Relaxed structures: Pm-3m Cu3Au(111) on P63/mmc Ti2AlC(0001)

1 cell of Cu3Au(111) on 3 of Ti2AlC(0001), with [1-10] along [1-100]; the film is strained by +0.3% and +0.3% in the plane and −0.2% along its normal. The learned potential PET-MAD placed the film on the substrate, for up to three pairs of terminations. DFT then relaxed up to 6 Å on each side of the interface, with the rest of the substrate held and the rest of the film rigid, and the same atoms of each slab alone.

The interface (6 Al, 6 Au, 6 C, 18 Cu and 12 Ti atoms), relaxed in r2SCAN+rVV10:
48
Lattice="0 5.2862 0 -4.578 -2.6431 0 0 0 38.4" pbc="T T F"
Al -4.572 -0.883 7.022
Al -3.046 1.76 7.022
Al -1.52 4.403 7.022
Ti -4.577 0.881 9.255
Ti -1.525 0.881 9.255
Ti -3.051 3.524 9.255
C -3.051 -0.001 10.418
C -4.577 2.642 10.418
C -1.525 2.642 10.418
Ti -4.577 -0.881 11.564
Ti -3.051 1.762 11.564
Ti -1.525 4.405 11.564
Al -3.052 -1.762 13.813
Al -1.526 0.881 13.813
Al 0 3.524 13.813
Ti -1.538 -0.887 16.076
Ti -3.05 1.758 16.072
Ti -0.004 1.765 16.066
C -3.05 -0.007 17.237
C -1.536 2.642 17.239
C -0.003 5.283 17.207
Ti -4.574 0.879 18.341
Ti -3.093 -1.772 18.378
Ti -1.496 0.878 18.361
Au -0.149 2.128 20.588
Cu -0.099 4.872 20.621
Cu -2.531 0.933 20.687
Cu -2.262 3.695 20.784
Cu -3.218 -0.396 22.843
Cu -0.903 0.883 22.816
Au -3.174 2.258 22.84
Cu -0.839 3.511 22.85
Cu -3.942 -1.724 24.983
Au -1.65 -0.416 24.97
Cu -3.927 0.928 24.988
Cu -1.638 2.226 24.976
Cu -2.399 0.924 27.113
Au -0.111 2.248 27.116
Cu -2.399 3.572 27.113
Cu -0.115 4.892 27.114
Cu -3.146 -0.397 29.245
Cu -0.88 0.913 29.245
Au -3.16 2.246 29.23
Cu -0.879 3.583 29.243
Cu -3.951 -1.671 31.322
Cu -3.953 0.874 31.322
Cu -1.581 2.246 31.321
Au -1.635 -0.397 31.435

The strained slab of Pm-3m Cu3Au(111) alone (6 Au and 18 Cu atoms), relaxed in r2SCAN+rVV10:
24
Lattice="0 5.2862 0 -4.578 -2.6431 0 0 0 24" pbc="T T F"
Au -0.142 2.194 6.633
Cu -2.404 0.824 6.721
Cu -2.405 3.561 6.717
Cu -0.198 4.836 6.721
Cu -3.202 -0.451 8.803
Cu -0.902 0.876 8.799
Au -3.195 2.191 8.807
Cu -0.902 3.508 8.802
Cu -3.946 -1.749 10.935
Au -1.655 -0.428 10.932
Cu -3.946 0.89 10.937
Cu -1.654 2.214 10.935
Cu -2.414 0.895 13.064
Au -0.126 2.219 13.067
Cu -2.414 3.543 13.064
Cu -0.13 4.863 13.065
Cu -3.161 -0.426 15.196
Cu -0.895 0.884 15.196
Au -3.175 2.217 15.181
Cu -0.894 3.553 15.194
Cu -3.966 -1.7 17.273
Cu -3.968 0.845 17.273
Cu -1.596 2.217 17.272
Au -1.65 -0.426 17.386

The interface (6 Al, 6 Au, 6 C, 18 Cu and 12 Ti atoms), relaxed in r2SCAN+rVV10:
48
Lattice="0 5.2862 0 -4.578 -2.6431 0 0 0 38.4" pbc="T T F"
Ti -4.577 -0.884 7.1
Ti -3.051 1.76 7.1
Ti -1.525 4.403 7.1
C -3.05 -0.003 8.25
C -4.576 2.64 8.25
C -1.524 2.64 8.25
Ti -4.575 0.878 9.399
Ti -1.523 0.879 9.399
Ti -3.049 3.522 9.399
Al -1.526 -0.881 11.657
Al -3.052 1.762 11.657
Al 0 1.762 11.657
Ti -3.044 -1.756 13.921
Ti -4.574 0.891 13.922
Ti -1.522 0.889 13.922
C -4.574 -2.637 15.065
C -3.04 0.009 15.062
C -1.52 2.652 15.066
Ti -4.562 -0.872 16.195
Ti -1.52 -0.87 16.223
Ti -3.051 1.77 16.215
Al -1.455 1.042 18.42
Al -3.117 -1.751 18.471
Al -4.577 0.783 18.497
Cu -4.436 -1.075 20.489
Cu -2.001 2.777 20.54
Au -2.122 0.076 20.589
Cu -4.248 1.711 20.716
Cu -2.886 -1.219 22.714
Au -0.539 2.842 22.738
Cu -0.592 0.199 22.77
Cu -2.799 1.46 22.78
Cu -3.594 0.173 24.887
Cu -1.3 1.522 24.899
Au -3.604 2.817 24.887
Cu -1.322 4.152 24.882
Cu -4.358 -1.132 27.026
Au -2.069 0.192 27.029
Cu -4.357 1.516 27.026
Cu -2.074 2.836 27.027
Au -0.541 2.834 29.142
Cu -2.838 -1.143 29.158
Cu -0.527 0.19 29.158
Cu -2.838 1.527 29.156
Cu -3.54 0.191 31.234
Cu -1.333 1.462 31.235
Cu -1.331 4.203 31.235
Au -3.593 2.833 31.348
